Relaxed structures from a DFT study of an adlayer of Me-amd on Ni(111)

They can include metastable forms and reference structures, such as a clean host or a free molecule. Learned potentials proposed many of the starting structures, and made any amorphous part.

A slab (C4H9N2Ni100, net moment 63.8 μB), relaxed in rev-vdW-DF2 with the first 50 atoms held:
115
Lattice="12.3637 0 0 -6.1818 10.7072 0 0 0 25" pbc="T T F"
Ni 0 0 6
Ni 2.473 0 6
Ni 4.946 0 6
Ni 7.418 0 6
Ni 9.891 0 6
Ni -1.236 2.141 6
Ni 1.236 2.141 6
Ni 3.709 2.141 6
Ni 6.182 2.141 6
Ni 8.655 2.141 6
Ni -2.473 4.283 6
Ni 0 4.283 6
Ni 2.473 4.283 6
Ni 4.946 4.283 6
Ni 7.418 4.283 6
Ni -3.709 6.424 6
Ni -1.236 6.424 6
Ni 1.236 6.424 6
Ni 3.709 6.424 6
Ni 6.182 6.424 6
Ni -4.946 8.566 6
Ni -2.473 8.566 6
Ni 0 8.566 6
Ni 2.473 8.566 6
Ni 4.946 8.566 6
Ni 0 1.428 8.019
Ni 2.473 1.428 8.019
Ni 4.946 1.428 8.019
Ni 7.418 1.428 8.019
Ni 9.891 1.428 8.019
Ni -1.236 3.569 8.019
Ni 1.236 3.569 8.019
Ni 3.709 3.569 8.019
Ni 6.182 3.569 8.019
Ni 8.655 3.569 8.019
Ni -2.473 5.71 8.019
Ni 0 5.71 8.019
Ni 2.473 5.71 8.019
Ni 4.946 5.71 8.019
Ni 7.418 5.71 8.019
Ni -3.709 7.852 8.019
Ni -1.236 7.852 8.019
Ni 1.236 7.852 8.019
Ni 3.709 7.852 8.019
Ni 6.182 7.852 8.019
Ni -4.946 9.993 8.019
Ni -2.473 9.993 8.019
Ni 0 9.993 8.019
Ni 2.473 9.993 8.019
Ni 4.946 9.993 8.019
Ni 3.7 0.713 10.033
Ni 6.173 0.725 10.027
Ni 8.647 0.718 10.011
Ni 11.144 0.696 10.046
Ni 0.005 2.847 10.03
Ni 2.469 2.847 10.035
Ni 9.893 2.844 10.025
Ni 4.942 2.867 10.035
Ni 7.409 2.863 10.024
Ni -1.233 4.991 10.033
Ni 1.239 4.993 10.034
Ni 3.71 4.999 10.032
Ni 8.656 4.985 10.016
Ni -2.463 7.14 10.018
Ni 0.004 7.139 10.03
Ni 2.473 7.138 10.027
Ni 7.417 7.137 10.027
Ni -3.715 9.273 10.047
Ni -1.234 9.286 10.023
Ni 1.232 9.286 10.022
Ni 3.711 9.271 10.031
Ni 1.214 0.692 10.079
Ni 6.179 5.03 10.068
Ni 4.946 7.157 10.074
Ni 6.183 9.268 10.067
Ni 2.501 0.001 12.035
Ni 4.948 0.01 12.03
Ni 7.39 0.012 12.02
Ni 9.813 0.041 11.966
Ni -1.234 2.146 12.01
Ni 1.234 2.131 12.04
Ni 3.711 2.15 12.035
Ni 6.174 2.154 12.03
Ni 8.637 2.158 12.019
Ni -2.46 4.261 12.027
Ni 0.005 4.271 12.034
Ni 2.467 4.272 12.035
Ni 4.945 4.302 12.038
Ni 7.419 4.281 12.022
Ni -3.638 6.372 11.973
Ni -1.214 6.412 12.027
Ni 1.229 6.414 12.034
Ni 3.671 6.406 12.021
Ni -2.42 8.566 12.015
Ni -0.004 8.567 12.031
Ni 2.409 8.562 12.011
Ni -4.824 8.524 12.068
Ni 4.82 8.595 12.146
Ni 6.204 6.457 12.153
Ni -6.15 10.659 12.186
N 6.758 7.671 13.609
N 5.462 9.681 13.749
C 5.6 8.347 14.049
H 10.788 0.804 14.334
H 8.471 6.626 14.271
C 7.563 7.076 14.702
H 3.541 10.114 14.652
C 4.588 10.461 14.654
H 4.822 6.626 15.063
H 3.733 8.026 15.09
H 7.014 6.287 15.239
C 4.785 7.719 15.151
H -4.495 7.866 15.41
H 4.987 10.4 15.68
H 5.168 8.007 16.146

A slab (C4H9N2Ni100, net moment 64.2 μB), relaxed in rev-vdW-DF2 with the first 50 atoms held:
115
Lattice="12.3637 0 0 -6.1818 10.7072 0 0 0 25" pbc="T T F"
Ni 0 0 6
Ni 2.473 0 6
Ni 4.946 0 6
Ni 7.418 0 6
Ni 9.891 0 6
Ni -1.236 2.141 6
Ni 1.236 2.141 6
Ni 3.709 2.141 6
Ni 6.182 2.141 6
Ni 8.655 2.141 6
Ni -2.473 4.283 6
Ni 0 4.283 6
Ni 2.473 4.283 6
Ni 4.946 4.283 6
Ni 7.418 4.283 6
Ni -3.709 6.424 6
Ni -1.236 6.424 6
Ni 1.236 6.424 6
Ni 3.709 6.424 6
Ni 6.182 6.424 6
Ni -4.946 8.566 6
Ni -2.473 8.566 6
Ni 0 8.566 6
Ni 2.473 8.566 6
Ni 4.946 8.566 6
Ni 0 1.428 8.019
Ni 2.473 1.428 8.019
Ni 4.946 1.428 8.019
Ni 7.418 1.428 8.019
Ni 9.891 1.428 8.019
Ni -1.236 3.569 8.019
Ni 1.236 3.569 8.019
Ni 3.709 3.569 8.019
Ni 6.182 3.569 8.019
Ni 8.655 3.569 8.019
Ni -2.473 5.71 8.019
Ni 0 5.71 8.019
Ni 2.473 5.71 8.019
Ni 4.946 5.71 8.019
Ni 7.418 5.71 8.019
Ni -3.709 7.852 8.019
Ni -1.236 7.852 8.019
Ni 1.236 7.852 8.019
Ni 3.709 7.852 8.019
Ni 6.182 7.852 8.019
Ni -4.946 9.993 8.019
Ni -2.473 9.993 8.019
Ni 0 9.993 8.019
Ni 2.473 9.993 8.019
Ni 4.946 9.993 8.019
Ni 1.23 0.706 10.032
Ni 3.71 0.705 10.032
Ni 6.191 0.706 10.033
Ni 8.664 0.71 10.043
Ni 11.118 0.709 10.044
Ni 2.475 2.845 10.025
Ni 4.945 2.845 10.025
Ni 0.008 2.857 10.021
Ni 7.412 2.857 10.021
Ni 9.892 2.86 10.017
Ni -1.232 5 10.031
Ni 1.243 4.999 10.027
Ni 3.71 4.989 10.013
Ni 6.178 4.998 10.026
Ni 8.653 5 10.031
Ni -2.471 7.14 10.033
Ni 0.002 7.142 10.029
Ni 4.946 7.149 10.035
Ni 7.419 7.142 10.029
Ni 2.474 7.152 10.038
Ni -3.714 9.278 10.036
Ni -1.228 9.277 10.036
Ni 1.265 9.267 10.076
Ni 3.71 9.287 10.082
Ni 6.157 9.265 10.073
Ni 0.016 0.013 12.024
Ni 2.471 -0.001 12.033
Ni 4.942 -0.001 12.034
Ni 7.398 0.014 12.028
Ni 1.239 2.143 12.029
Ni 3.707 2.135 12.028
Ni 6.175 2.143 12.029
Ni -1.216 2.19 11.99
Ni 8.631 2.19 11.991
Ni -2.474 4.305 12.023
Ni 0.003 4.294 12.03
Ni 2.464 4.26 12.017
Ni 4.95 4.26 12.016
Ni 7.411 4.294 12.029
Ni 3.708 6.35 11.967
Ni -3.709 6.431 12.033
Ni -1.24 6.432 12.033
Ni 1.218 6.418 12.012
Ni 6.197 6.415 12.012
Ni -2.474 8.569 12.034
Ni 0.001 8.564 12.04
Ni 7.415 8.563 12.038
Ni 9.888 0.092 12.132
Ni 4.928 8.549 12.164
Ni 2.492 8.56 12.178
N 3.728 8.451 13.819
H 3.503 6.326 13.899
N 9.908 0.047 14.037
H 9.673 2.12 14.217
C 3.722 7.183 14.573
C 3.805 9.577 14.613
C 9.924 1.26 14.855
H 4.695 6.971 15.045
H 10.925 1.449 15.282
H 2.921 7.164 15.331
H 9.179 1.216 15.666
C 3.986 9.429 16.098
H 4.763 8.685 16.32
H 3.056 9.082 16.575
H 4.277 10.374 16.565

A slab (C4H9N2Ni100, net moment 64.3 μB), relaxed in rev-vdW-DF2 with the first 50 atoms held:
115
Lattice="12.3637 0 0 -6.1818 10.7072 0 0 0 25" pbc="T T F"
Ni 0 0 6
Ni 2.473 0 6
Ni 4.946 0 6
Ni 7.418 0 6
Ni 9.891 0 6
Ni -1.236 2.141 6
Ni 1.236 2.141 6
Ni 3.709 2.141 6
Ni 6.182 2.141 6
Ni 8.655 2.141 6
Ni -2.473 4.283 6
Ni 0 4.283 6
Ni 2.473 4.283 6
Ni 4.946 4.283 6
Ni 7.418 4.283 6
Ni -3.709 6.424 6
Ni -1.236 6.424 6
Ni 1.236 6.424 6
Ni 3.709 6.424 6
Ni 6.182 6.424 6
Ni -4.946 8.566 6
Ni -2.473 8.566 6
Ni 0 8.566 6
Ni 2.473 8.566 6
Ni 4.946 8.566 6
Ni 0 1.428 8.019
Ni 2.473 1.428 8.019
Ni 4.946 1.428 8.019
Ni 7.418 1.428 8.019
Ni 9.891 1.428 8.019
Ni -1.236 3.569 8.019
Ni 1.236 3.569 8.019
Ni 3.709 3.569 8.019
Ni 6.182 3.569 8.019
Ni 8.655 3.569 8.019
Ni -2.473 5.71 8.019
Ni 0 5.71 8.019
Ni 2.473 5.71 8.019
Ni 4.946 5.71 8.019
Ni 7.418 5.71 8.019
Ni -3.709 7.852 8.019
Ni -1.236 7.852 8.019
Ni 1.236 7.852 8.019
Ni 3.709 7.852 8.019
Ni 6.182 7.852 8.019
Ni -4.946 9.993 8.019
Ni -2.473 9.993 8.019
Ni 0 9.993 8.019
Ni 2.473 9.993 8.019
Ni 4.946 9.993 8.019
Ni 1.238 0.718 10.029
Ni 6.182 0.716 10.025
Ni 8.656 0.715 10.033
Ni 11.128 0.714 10.032
Ni 0.005 2.853 10.029
Ni 7.417 2.857 10.03
Ni 9.893 2.856 10.032
Ni -1.232 4.996 10.03
Ni 6.177 4.993 10.032
Ni 8.655 4.997 10.031
Ni -2.474 7.137 10.028
Ni -0.001 7.134 10.024
Ni 2.475 7.137 10.024
Ni 4.948 7.136 10.03
Ni 7.42 7.137 10.031
Ni -3.707 9.282 10.03
Ni -1.239 9.28 10.024
Ni 1.236 9.279 10.031
Ni 3.711 9.279 10.033
Ni 6.185 9.279 10.032
Ni 3.707 0.733 10.052
Ni 4.928 2.847 10.055
Ni 2.482 2.86 10.078
Ni 1.252 4.984 10.053
Ni 3.693 4.986 10.055
Ni 7.422 -0.001 12.028
Ni 9.888 0.001 12.033
Ni 1.209 2.128 12.023
Ni 6.204 2.143 12.014
Ni 8.656 2.143 12.032
Ni 11.116 2.139 12.031
Ni -0.026 4.282 12.015
Ni 4.971 4.302 12.016
Ni 7.425 4.288 12.031
Ni 9.885 4.285 12.031
Ni -3.711 6.427 12.03
Ni -1.245 6.428 12.026
Ni 3.719 6.449 12.013
Ni 6.187 6.433 12.031
Ni 1.22 6.451 12.001
Ni -2.477 8.561 12.027
Ni -0.004 8.567 12.027
Ni 2.471 8.575 12.028
Ni 4.945 8.571 12.032
Ni 7.414 8.564 12.032
Ni -3.727 10.689 12.014
Ni -1.225 10.685 12.001
Ni 6.171 10.704 12.031
Ni 3.721 2.127 12.181
Ni 2.465 4.305 12.181
N 3.693 2.224 14.08
N 2.555 4.245 14.08
H 4.434 0.263 14.204
H 1.273 5.903 14.201
C 3.199 3.276 14.741
C 4.316 1.148 14.852
C 1.96 5.337 14.852
H 5.321 1.423 15.217
H 2.719 6.049 15.223
H 3.69 0.837 15.706
H 1.363 4.964 15.7
C 3.368 3.37 16.239
H 4.294 2.882 16.562
H 3.403 4.413 16.569
H 2.53 2.879 16.76

A slab (C4H9N2Ni100, net moment 63.9 μB), relaxed in rev-vdW-DF2 with the first 50 atoms held:
115
Lattice="12.3637 0 0 -6.1818 10.7072 0 0 0 25" pbc="T T F"
Ni 0 0 6
Ni 2.473 0 6
Ni 4.946 0 6
Ni 7.418 0 6
Ni 9.891 0 6
Ni -1.236 2.141 6
Ni 1.236 2.141 6
Ni 3.709 2.141 6
Ni 6.182 2.141 6
Ni 8.655 2.141 6
Ni -2.473 4.283 6
Ni 0 4.283 6
Ni 2.473 4.283 6
Ni 4.946 4.283 6
Ni 7.418 4.283 6
Ni -3.709 6.424 6
Ni -1.236 6.424 6
Ni 1.236 6.424 6
Ni 3.709 6.424 6
Ni 6.182 6.424 6
Ni -4.946 8.566 6
Ni -2.473 8.566 6
Ni 0 8.566 6
Ni 2.473 8.566 6
Ni 4.946 8.566 6
Ni 0 1.428 8.019
Ni 2.473 1.428 8.019
Ni 4.946 1.428 8.019
Ni 7.418 1.428 8.019
Ni 9.891 1.428 8.019
Ni -1.236 3.569 8.019
Ni 1.236 3.569 8.019
Ni 3.709 3.569 8.019
Ni 6.182 3.569 8.019
Ni 8.655 3.569 8.019
Ni -2.473 5.71 8.019
Ni 0 5.71 8.019
Ni 2.473 5.71 8.019
Ni 4.946 5.71 8.019
Ni 7.418 5.71 8.019
Ni -3.709 7.852 8.019
Ni -1.236 7.852 8.019
Ni 1.236 7.852 8.019
Ni 3.709 7.852 8.019
Ni 6.182 7.852 8.019
Ni -4.946 9.993 8.019
Ni -2.473 9.993 8.019
Ni 0 9.993 8.019
Ni 2.473 9.993 8.019
Ni 4.946 9.993 8.019
Ni 3.702 0.704 10.034
Ni 6.188 0.705 10.032
Ni 8.664 0.711 10.045
Ni 11.13 0.713 10.027
Ni 2.472 2.843 10.025
Ni 4.942 2.841 10.026
Ni 0.011 2.861 10.017
Ni 7.413 2.853 10.022
Ni 9.886 2.862 10.017
Ni -1.232 5.002 10.033
Ni 1.246 5.003 10.026
Ni 3.711 4.987 10.012
Ni 6.18 4.988 10.021
Ni 8.653 4.998 10.03
Ni -2.469 7.141 10.033
Ni 0.007 7.145 10.03
Ni 4.953 7.143 10.031
Ni 7.42 7.137 10.027
Ni 2.48 7.16 10.046
Ni -3.71 9.279 10.031
Ni -1.225 9.279 10.035
Ni 1.21 0.693 10.069
Ni 1.268 9.27 10.079
Ni 3.72 9.286 10.066
Ni 6.167 9.269 10.074
Ni 4.936 0.002 12.034
Ni 7.403 0.028 12.033
Ni 1.236 2.15 12.024
Ni 3.7 2.133 12.03
Ni 6.171 2.144 12.029
Ni -1.228 2.236 11.975
Ni 8.627 2.193 12.014
Ni -2.475 4.314 12.027
Ni 0.011 4.311 12.028
Ni 2.466 4.265 12.021
Ni 4.947 4.257 12.021
Ni 7.417 4.284 12.03
Ni 3.71 6.342 11.967
Ni -3.699 6.427 12.033
Ni -1.23 6.44 12.034
Ni 1.231 6.429 12.011
Ni 6.214 6.375 12.009
Ni -4.912 8.547 12.02
Ni -2.461 8.571 12.034
Ni 0.011 8.573 12.04
Ni -3.728 10.704 12.036
Ni 9.865 0.129 12.064
Ni 4.982 8.45 12.146
Ni 12.32 0.011 12.153
Ni 2.5 8.62 12.189
N 4.807 10.598 13.611
N 3.738 8.459 13.75
C 4.815 9.259 14.051
H 11.013 1.9 14.264
H 2.618 6.773 14.32
C 11.087 0.891 14.699
H 4.359 6.601 14.675
C 3.515 7.31 14.656
H 6.053 7.82 15.085
H 6.691 9.476 15.066
H -0.32 0.824 15.24
C 5.774 8.879 15.151
H 10.249 0.755 15.405
H 3.335 7.686 15.677
H 5.329 9.054 16.146

A slab (C4H9N2Ni100, net moment 63.8 μB), relaxed in rev-vdW-DF2 with the first 50 atoms held:
115
Lattice="12.3637 0 0 -6.1818 10.7072 0 0 0 25" pbc="T T F"
Ni 0 0 6
Ni 2.473 0 6
Ni 4.946 0 6
Ni 7.418 0 6
Ni 9.891 0 6
Ni -1.236 2.141 6
Ni 1.236 2.141 6
Ni 3.709 2.141 6
Ni 6.182 2.141 6
Ni 8.655 2.141 6
Ni -2.473 4.283 6
Ni 0 4.283 6
Ni 2.473 4.283 6
Ni 4.946 4.283 6
Ni 7.418 4.283 6
Ni -3.709 6.424 6
Ni -1.236 6.424 6
Ni 1.236 6.424 6
Ni 3.709 6.424 6
Ni 6.182 6.424 6
Ni -4.946 8.566 6
Ni -2.473 8.566 6
Ni 0 8.566 6
Ni 2.473 8.566 6
Ni 4.946 8.566 6
Ni 0 1.428 8.019
Ni 2.473 1.428 8.019
Ni 4.946 1.428 8.019
Ni 7.418 1.428 8.019
Ni 9.891 1.428 8.019
Ni -1.236 3.569 8.019
Ni 1.236 3.569 8.019
Ni 3.709 3.569 8.019
Ni 6.182 3.569 8.019
Ni 8.655 3.569 8.019
Ni -2.473 5.71 8.019
Ni 0 5.71 8.019
Ni 2.473 5.71 8.019
Ni 4.946 5.71 8.019
Ni 7.418 5.71 8.019
Ni -3.709 7.852 8.019
Ni -1.236 7.852 8.019
Ni 1.236 7.852 8.019
Ni 3.709 7.852 8.019
Ni 6.182 7.852 8.019
Ni -4.946 9.993 8.019
Ni -2.473 9.993 8.019
Ni 0 9.993 8.019
Ni 2.473 9.993 8.019
Ni 4.946 9.993 8.019
Ni 1.236 0.712 10.026
Ni 3.719 0.715 10.018
Ni 6.187 0.714 10.03
Ni 8.655 0.713 10.027
Ni 2.467 2.849 10.046
Ni 9.893 2.846 10.031
Ni 4.948 2.862 10.023
Ni 7.414 2.862 10.021
Ni -1.219 4.979 10.046
Ni 3.7 4.996 10.033
Ni 6.173 5.007 10.027
Ni 8.647 5.001 10.011
Ni -2.47 7.126 10.025
Ni 0.005 7.129 10.03
Ni 2.469 7.129 10.035
Ni 4.942 7.15 10.035
Ni 7.41 7.145 10.024
Ni -3.707 9.268 10.016
Ni -1.232 9.273 10.033
Ni 1.239 9.275 10.034
Ni 3.711 9.281 10.032
Ni 11.128 0.732 10.074
Ni 0.001 2.844 10.067
Ni 1.213 4.975 10.079
Ni 6.179 9.312 10.068
Ni 3.763 2.142 12.014
Ni 6.178 2.142 12.031
Ni 8.591 2.137 12.01
Ni 2.501 4.284 12.035
Ni 4.949 4.292 12.03
Ni 7.391 4.294 12.02
Ni 9.814 4.323 11.966
Ni -1.234 6.428 12.01
Ni 1.234 6.412 12.041
Ni 3.712 6.432 12.035
Ni 6.174 6.436 12.03
Ni 8.638 6.439 12.019
Ni -2.459 8.543 12.027
Ni -4.944 8.563 12.023
Ni 0.006 8.554 12.034
Ni 2.467 8.554 12.035
Ni 4.946 8.584 12.038
Ni -3.636 10.654 11.973
Ni -1.213 10.695 12.027
Ni 1.229 10.697 12.034
Ni 3.672 10.688 12.022
Ni 1.359 2.101 12.065
Ni 11.003 2.167 12.147
Ni 0.025 0.031 12.154
Ni 0.031 4.233 12.189
N 0.587 1.246 13.608
N -0.724 3.247 13.75
C -0.575 1.914 14.051
H 2.315 0.222 14.265
H -1.609 5.065 14.328
C 1.402 0.661 14.698
H 9.715 3.652 14.658
C -1.608 4.016 14.654
H 11.036 0.185 15.07
H 9.928 1.57 15.095
C 10.983 1.277 15.155
H -5.317 10.574 15.238
H 1.701 1.455 15.405
H -1.205 3.968 15.679
H 11.364 1.573 16.148

A slab (C8H18N4Ni100, net moment 64.2 μB), relaxed in rev-vdW-DF2 with the first 50 atoms held:
130
Lattice="12.3637 0 0 -6.1818 10.7072 0 0 0 25" pbc="T T F"
Ni 0 0 6
Ni 2.473 0 6
Ni 4.946 0 6
Ni 7.418 0 6
Ni 9.891 0 6
Ni -1.236 2.141 6
Ni 1.236 2.141 6
Ni 3.709 2.141 6
Ni 6.182 2.141 6
Ni 8.655 2.141 6
Ni -2.473 4.283 6
Ni 0 4.283 6
Ni 2.473 4.283 6
Ni 4.946 4.283 6
Ni 7.418 4.283 6
Ni -3.709 6.424 6
Ni -1.236 6.424 6
Ni 1.236 6.424 6
Ni 3.709 6.424 6
Ni 6.182 6.424 6
Ni -4.946 8.566 6
Ni -2.473 8.566 6
Ni 0 8.566 6
Ni 2.473 8.566 6
Ni 4.946 8.566 6
Ni 0 1.428 8.019
Ni 2.473 1.428 8.019
Ni 4.946 1.428 8.019
Ni 7.418 1.428 8.019
Ni 9.891 1.428 8.019
Ni -1.236 3.569 8.019
Ni 1.236 3.569 8.019
Ni 3.709 3.569 8.019
Ni 6.182 3.569 8.019
Ni 8.655 3.569 8.019
Ni -2.473 5.71 8.019
Ni 0 5.71 8.019
Ni 2.473 5.71 8.019
Ni 4.946 5.71 8.019
Ni 7.418 5.71 8.019
Ni -3.709 7.852 8.019
Ni -1.236 7.852 8.019
Ni 1.236 7.852 8.019
Ni 3.709 7.852 8.019
Ni 6.182 7.852 8.019
Ni -4.946 9.993 8.019
Ni -2.473 9.993 8.019
Ni 0 9.993 8.019
Ni 2.473 9.993 8.019
Ni 4.946 9.993 8.019
Ni 1.24 0.733 10.046
Ni 3.711 0.72 10.014
Ni 6.185 0.706 10.017
Ni 8.66 0.707 10.027
Ni 9.907 2.849 10.031
Ni 4.953 2.871 10.028
Ni 7.428 2.856 10.009
Ni -1.217 4.992 10.03
Ni 6.163 4.996 10.036
Ni 8.652 5.006 9.998
Ni -2.481 7.138 10.017
Ni -0.003 7.139 10.007
Ni 2.48 7.126 10.039
Ni 7.399 7.139 10.023
Ni -3.718 9.277 10.019
Ni -1.244 9.278 10.022
Ni 1.239 9.272 10.025
Ni 3.715 9.283 10.031
Ni 6.176 9.285 10.033
Ni 11.132 0.742 10.073
Ni 0.011 2.85 10.08
Ni 2.47 2.879 10.079
Ni 1.224 4.973 10.074
Ni 3.706 4.991 10.081
Ni 4.914 7.126 10.073
Ni 9.891 0.006 12.041
Ni 3.762 2.115 11.98
Ni 6.218 2.1 11.983
Ni 8.653 2.126 12.003
Ni 7.44 4.287 11.973
Ni 9.833 4.322 11.953
Ni 6.191 6.442 12.022
Ni 8.636 6.447 12.013
Ni -1.265 6.452 11.997
Ni 1.161 6.463 11.968
Ni -2.478 8.564 12.026
Ni -0.014 8.584 12.017
Ni 2.472 8.587 12.014
Ni 4.937 8.57 12.042
Ni 7.412 8.568 12.031
Ni -3.687 10.669 11.991
Ni -1.224 10.695 12.019
Ni 1.243 10.696 12.031
Ni 6.181 10.689 12.024
Ni 1.319 2.111 12.136
Ni 5.017 4.241 12.134
Ni -1.241 2.159 12.17
Ni -0.043 4.264 12.154
Ni 2.483 4.329 12.154
Ni 3.692 6.425 12.176
N -0.711 3.275 13.835
N 2.994 5.417 13.839
H -2.422 4.54 13.923
H 1.223 6.609 13.912
N 1.301 2.152 14.049
N 4.974 4.237 14.046
H 6.815 3.255 14.188
H 3.269 1.477 14.261
C 0.217 2.627 14.62
C -1.808 3.903 14.593
C 3.954 4.826 14.629
C 1.904 6.056 14.593
C 2.34 1.515 14.853
C 6.031 3.639 14.86
H 9.876 3.161 15.044
H 2.076 0.472 15.105
H 1.278 5.317 15.124
H 2.279 6.809 15.306
H -1.426 4.583 15.374
H 5.661 2.785 15.454
H 6.497 4.38 15.533
H 2.551 2.072 15.781
C -0.054 2.445 16.091
C 3.826 4.888 16.128
H -1.086 2.1 16.243
H 0.618 1.705 16.536
H 2.811 4.623 16.452
H 4.021 5.913 16.485
H 0.054 3.39 16.647
H 4.532 4.217 16.624

A slab (C8H18N4Ni100, net moment 64.2 μB), relaxed in rev-vdW-DF2 with the first 50 atoms held:
130
Lattice="12.3637 0 0 -6.1818 10.7072 0 0 0 25" pbc="T T F"
Ni 0 0 6
Ni 2.473 0 6
Ni 4.946 0 6
Ni 7.418 0 6
Ni 9.891 0 6
Ni -1.236 2.141 6
Ni 1.236 2.141 6
Ni 3.709 2.141 6
Ni 6.182 2.141 6
Ni 8.655 2.141 6
Ni -2.473 4.283 6
Ni 0 4.283 6
Ni 2.473 4.283 6
Ni 4.946 4.283 6
Ni 7.418 4.283 6
Ni -3.709 6.424 6
Ni -1.236 6.424 6
Ni 1.236 6.424 6
Ni 3.709 6.424 6
Ni 6.182 6.424 6
Ni -4.946 8.566 6
Ni -2.473 8.566 6
Ni 0 8.566 6
Ni 2.473 8.566 6
Ni 4.946 8.566 6
Ni 0 1.428 8.019
Ni 2.473 1.428 8.019
Ni 4.946 1.428 8.019
Ni 7.418 1.428 8.019
Ni 9.891 1.428 8.019
Ni -1.236 3.569 8.019
Ni 1.236 3.569 8.019
Ni 3.709 3.569 8.019
Ni 6.182 3.569 8.019
Ni 8.655 3.569 8.019
Ni -2.473 5.71 8.019
Ni 0 5.71 8.019
Ni 2.473 5.71 8.019
Ni 4.946 5.71 8.019
Ni 7.418 5.71 8.019
Ni -3.709 7.852 8.019
Ni -1.236 7.852 8.019
Ni 1.236 7.852 8.019
Ni 3.709 7.852 8.019
Ni 6.182 7.852 8.019
Ni -4.946 9.993 8.019
Ni -2.473 9.993 8.019
Ni 0 9.993 8.019
Ni 2.473 9.993 8.019
Ni 4.946 9.993 8.019
Ni 1.229 0.716 10.033
Ni 3.699 0.73 10.023
Ni 6.173 0.711 9.998
Ni 8.668 0.703 10.031
Ni 0 2.848 10.031
Ni 7.422 2.847 10.009
Ni 4.937 2.871 10.036
Ni 9.9 2.854 10.027
Ni -1.228 4.998 10.026
Ni 1.25 4.997 10.039
Ni 6.172 4.982 10.028
Ni 8.663 4.998 10.017
Ni -2.475 7.145 10.022
Ni -0.002 7.141 10.007
Ni 7.414 7.133 10.014
Ni -3.711 9.289 10.019
Ni -1.24 9.287 10.017
Ni 1.25 9.266 10.03
Ni 6.167 9.267 10.046
Ni 11.105 0.696 10.073
Ni 2.468 2.889 10.073
Ni 3.712 5.002 10.081
Ni 4.924 7.128 10.079
Ni 2.487 7.161 10.074
Ni 3.719 9.272 10.08
Ni 0.016 0.01 12.024
Ni 2.468 0.004 12.031
Ni 4.917 0.004 12.013
Ni 7.355 0.03 11.953
Ni 1.228 2.147 12.042
Ni 3.699 2.125 12.022
Ni 6.189 2.121 11.973
Ni 11.123 2.139 12.041
Ni 8.668 2.151 12.003
Ni -2.46 4.283 12.03
Ni -0.019 4.273 12.014
Ni 7.472 4.273 11.983
Ni -3.692 6.42 12.019
Ni -1.26 6.428 12.017
Ni 6.231 6.392 11.98
Ni 1.166 6.471 11.968
Ni -4.901 8.566 11.991
Ni -2.474 8.571 12.026
Ni -0.039 8.576 11.997
Ni 5.018 4.242 12.134
Ni 5.013 8.51 12.136
Ni 2.463 4.297 12.176
Ni 3.675 6.392 12.154
Ni 2.467 8.612 12.154
Ni 3.691 10.703 12.169
N 2.988 5.406 13.839
N 2.991 9.686 13.835
H 1.07 6.345 13.912
H 1.037 10.531 13.923
N 5.001 4.283 14.047
N 4.97 8.507 14.049
H 6.775 3.186 14.188
H 6.535 7.137 14.264
C 3.98 4.87 14.629
C 1.889 6.03 14.594
C 4.016 9.208 14.62
C 1.898 10.323 14.592
C 6.048 3.668 14.859
C 6.043 7.928 14.852
H 8.381 0.578 15.039
H 2.217 6.942 15.125
H 6.817 8.678 15.096
H 1.424 5.329 15.306
H 1.503 9.653 15.377
H 5.642 2.891 15.53
H 6.599 4.416 15.456
H 5.668 7.475 15.786
C 3.862 4.951 16.128
C 4.041 9.538 16.09
H 3.816 10.602 16.24
H 3.063 4.279 16.485
H 3.595 5.966 16.451
H 5.021 9.335 16.532
H 4.792 4.665 16.626
H 3.283 8.967 16.65
